Relaxed surfaces of BaThO3 (Pnma)

Miller indices refer to the conventional cell with roughly a = 6.4 Å, b = 9.0 Å, c = 6.4 Å. A slab's termination, or an adsorbate's site, needn't be the most stable one. Unless it was free, the lattice is the bulk crystal's, which may come from another functional.

A (101) slab (12 Ba, 36 O and 12 Th atoms), relaxed in r2SCAN with the first 20 atoms held:
60
Lattice="9.0002 0 0 0 9.0139 0 0 0 27.7948" pbc="T T F"
Ba 6.75 6.777 12.407
Ba 6.75 2.353 12.491
O 4.95 4.777 12.587
O 8.55 4.777 12.587
O 0.45 8.581 12.588
O 4.05 8.581 12.588
Ba 2.25 1.99 12.684
Ba 2.25 6.581 12.768
O 2.25 4.124 14.294
O 4.95 2.159 14.49
O 8.55 2.159 14.49
O 6.75 8.371 14.552
Th 0 4.409 14.841
Th 4.5 4.409 14.841
Th 0 8.916 14.841
Th 4.5 8.916 14.841
O 2.25 0.447 15.13
O 0.45 6.659 15.192
O 4.05 6.659 15.192
O 6.75 4.694 15.388
O 5.102 0.166 8.146
O 8.399 0.166 8.146
Ba 6.75 2.054 8.117
Ba 6.75 7.167 8.083
O 0.572 4.244 8.173
O 3.928 4.244 8.173
Ba 2.25 6.251 8.232
Ba 2.25 2.251 8.344
O 2.25 8.549 9.678
O 5.05 6.697 9.995
O 8.45 6.697 9.995
O 6.75 3.777 10.056
Th 4.524 4.444 10.318
Th 8.976 4.444 10.318
Th 0.038 8.929 10.3
Th 4.462 8.929 10.3
O 0.556 2.184 10.575
O 3.944 2.184 10.575
O 2.25 5.08 10.599
O 6.75 0.305 10.79
O 4.917 0.162 17.126
O 8.583 0.162 17.126
Ba 6.75 2.246 17.079
O 0.392 4.106 17.124
O 4.108 4.106 17.124
Ba 6.75 6.748 17.106
Ba 2.25 6.55 17.236
Ba 2.25 2.103 17.314
O 6.75 4.33 18.831
O 4.59 6.647 18.856
O 8.91 6.647 18.856
O 2.25 8.811 18.851
O 0.12 2.143 19.279
O 4.38 2.143 19.279
Th 0.009 4.396 19.275
Th 4.491 4.396 19.275
Th 4.536 8.906 19.282
Th 8.965 8.906 19.282
O 2.25 4.603 19.414
O 6.75 8.898 19.55

A (121) slab (16 Ba, 48 O and 16 Th atoms), relaxed in r2SCAN:
80
Lattice="9.0139 0 0 -0.0654 12.7377 0 0 0 28.1292" pbc="T T F"
O 4.356 2.003 8.371
O 8.86 10.691 8.417
O 8.838 4.226 8.484
O 4.523 8.488 8.454
O 2.272 6.087 8.999
Ba 2.29 3.297 9.225
Th 4.545 0.108 9.347
Ba 6.624 3.157 9.275
Th 0.032 6.186 9.324
Th 4.469 6.547 9.349
Ba 2.256 9.589 9.307
Th -0.008 12.604 9.329
Ba 6.834 9.426 9.422
O 6.839 0.465 9.492
O 2.273 12.232 9.456
O 6.775 6.512 9.653
O 4.389 4.482 10.517
O 0.286 8.239 10.494
O 4.91 10.917 10.61
O 0.59 1.739 10.675
O 4.285 1.181 11.293
O 0.201 5.187 11.312
O 4.095 7.609 11.267
O 8.747 11.523 11.271
O 6.801 3.014 11.954
Ba 2.132 0.027 12.406
Ba 6.738 0.097 12.367
O 6.78 8.996 12.352
Th 0.036 3.154 12.459
Th 4.558 3.205 12.47
Ba 6.911 6.316 12.491
Th 0.009 9.506 12.457
Th 4.533 9.571 12.464
O 2.26 10.049 12.496
Ba 2.325 6.241 12.621
O 2.297 3.366 12.93
O 4.84 5.141 13.719
O 0.319 7.614 13.747
O 8.811 1.258 13.759
O 5.041 11.345 13.867
O 8.513 4.544 14.262
O 4.809 1.893 14.37
O 4.221 8.275 14.382
O 8.713 10.747 14.41
O 2.242 12.523 15.199
Ba 2.214 9.648 15.508
O 2.279 5.84 15.633
Ba 6.643 9.572 15.639
Ba 2.473 3.124 15.723
Th 0.007 6.318 15.665
Th 4.53 6.382 15.672
Th -0.018 12.684 15.659
Th 4.504 12.734 15.67
Ba 6.881 3.054 15.762
O 6.774 6.893 15.777
O 6.818 0.137 16.175
O 0.32 1.97 16.836
O 4.338 10.701 16.817
O 4.806 4.366 16.858
O 0.445 8.279 16.862
O 4.015 1.412 17.454
O 8.644 4.972 17.519
O 4.253 7.65 17.635
O 0.151 11.406 17.613
O 6.779 9.376 18.476
O 6.78 2.686 18.637
O 2.267 3.657 18.673
Ba 6.719 6.463 18.707
Th 0.06 3.043 18.782
Th 4.548 3.284 18.8
Ba 2.283 6.299 18.822
Th 0.071 9.342 18.78
Th 4.508 9.703 18.806
Ba 2.25 12.592 18.904
Ba 6.93 12.732 18.854
O 2.267 9.802 19.13
O 4.716 11.662 19.645
O 4.694 5.197 19.712
O 0.017 7.401 19.676
O 0.249 1.148 19.758

A (010) slab (8 Ba, 24 O and 8 Th atoms), relaxed in r2SCAN with the first 20 atoms held:
40
Lattice="6.3506 0 0 0 6.3969 0 0 0 32.0005" pbc="T T F"
O 4.516 1.349 12.4
O 5.01 4.548 12.4
Th 0 0 12.85
Th 3.175 3.198 12.85
O 1.341 1.849 13.3
O 1.835 5.048 13.3
Ba 3.116 0.197 15.1
O 3.764 3.015 15.1
Ba 0.059 3.395 15.1
O 5.762 6.214 15.1
O 1.341 1.849 16.9
O 1.835 5.048 16.9
Th 0 0 17.35
Th 3.175 3.198 17.35
O 4.516 1.349 17.801
O 5.01 4.548 17.801
O 0.589 0.183 19.6
Ba 6.291 3.002 19.6
O 2.586 3.381 19.6
Ba 3.235 6.2 19.6
O 1.479 1.706 8.283
O 1.697 4.905 8.283
Th 3.138 3.189 8.411
Th 0.037 6.388 8.411
O 4.699 1.533 8.846
O 4.827 4.731 8.846
Ba 6.302 3.091 10.51
Ba 3.224 6.29 10.51
O 0.494 0.078 10.568
O 2.682 3.277 10.568
O 4.39 1.215 21.527
O 5.136 4.414 21.527
Th 0.037 0.017 21.873
Th 3.139 3.216 21.873
O 1.202 1.991 22.28
O 1.974 5.19 22.28
Ba 3.346 0.303 23.97
O 3.748 2.891 24.011
Ba 6.18 3.501 23.97
O 5.778 6.09 24.011

A (001) slab (8 Ba, 24 O and 8 Th atoms), relaxed in r2SCAN:
40
Lattice="6.3969 0 0 0 9.0002 0 0 0 28.0071" pbc="T T F"
O 4.241 4.552 8.48
O 4.241 8.948 8.48
O 0.331 2.25 8.743
Ba 3.024 2.25 9.069
Ba 3.039 6.75 9.177
Th 6.223 0.062 9.297
Th 6.223 4.438 9.297
O 0.232 6.75 9.411
O 1.769 0.315 10.626
O 1.769 4.185 10.626
O 5.225 0.38 11.25
O 5.225 4.12 11.25
O 3.476 6.75 11.758
Ba 0.277 2.25 12.415
Th 3.233 4.519 12.398
Ba 6.282 6.75 12.442
Th 3.233 8.981 12.398
O 3.06 2.25 12.942
O 1.431 5.001 13.791
O 1.431 8.499 13.791
O 4.629 5.001 14.216
O 4.629 8.499 14.216
O 6.258 2.25 15.065
Ba 3.475 2.25 15.592
Th 0.034 4.519 15.609
Ba 3.083 6.75 15.565
Th 0.034 8.981 15.609
O 0.277 6.75 16.249
O 2.026 0.38 16.757
O 2.026 4.12 16.757
O 4.967 0.315 17.381
O 4.967 4.185 17.381
O 3.43 6.75 18.596
Th 3.024 0.062 18.71
Th 3.024 4.438 18.71
Ba 6.238 6.75 18.83
Ba 6.222 2.25 18.938
O 3.53 2.25 19.265
O 1.042 4.552 19.527
O 1.042 8.948 19.527

A (100) slab (8 Ba, 24 O and 8 Th atoms), relaxed in r2SCAN:
40
Lattice="6.3506 0 0 0 9.0002 0 0 0 28.0941" pbc="T T F"
O 2.064 4.604 8.416
O 2.064 8.896 8.416
Ba 3.057 2.25 9.119
O 5.809 6.75 9.08
Th 0.117 4.551 9.305
Th 0.117 8.949 9.305
Ba 3.19 6.75 9.369
O 0.438 2.25 9.476
O 4.549 0.396 10.585
O 4.549 4.104 10.585
O 1.188 4.901 11.223
O 1.188 8.6 11.223
Ba 6.246 2.25 12.245
O 3.7 6.75 12.249
Th 3.163 4.508 12.422
Th 3.163 8.992 12.422
O 2.603 2.25 12.517
Ba 0.004 6.75 12.713
O 4.973 0.411 13.805
O 4.973 4.089 13.805
O 1.798 4.911 14.289
O 1.798 8.589 14.289
Ba 3.179 2.25 15.381
O 5.779 6.75 15.577
Th 6.339 0.008 15.672
Th 6.339 4.492 15.672
O 0.524 2.25 15.845
Ba 3.071 6.75 15.85
O 4.363 0.4 16.872
O 4.363 4.1 16.872
O 1.374 4.896 17.509
O 1.374 8.605 17.509
O 3.613 6.75 18.618
Ba 0.014 2.25 18.725
Th 3.293 0.051 18.79
Th 3.293 4.449 18.79
O 2.633 2.25 19.014
Ba 6.232 6.75 18.975
O 5.24 0.104 19.678
O 5.24 4.396 19.678
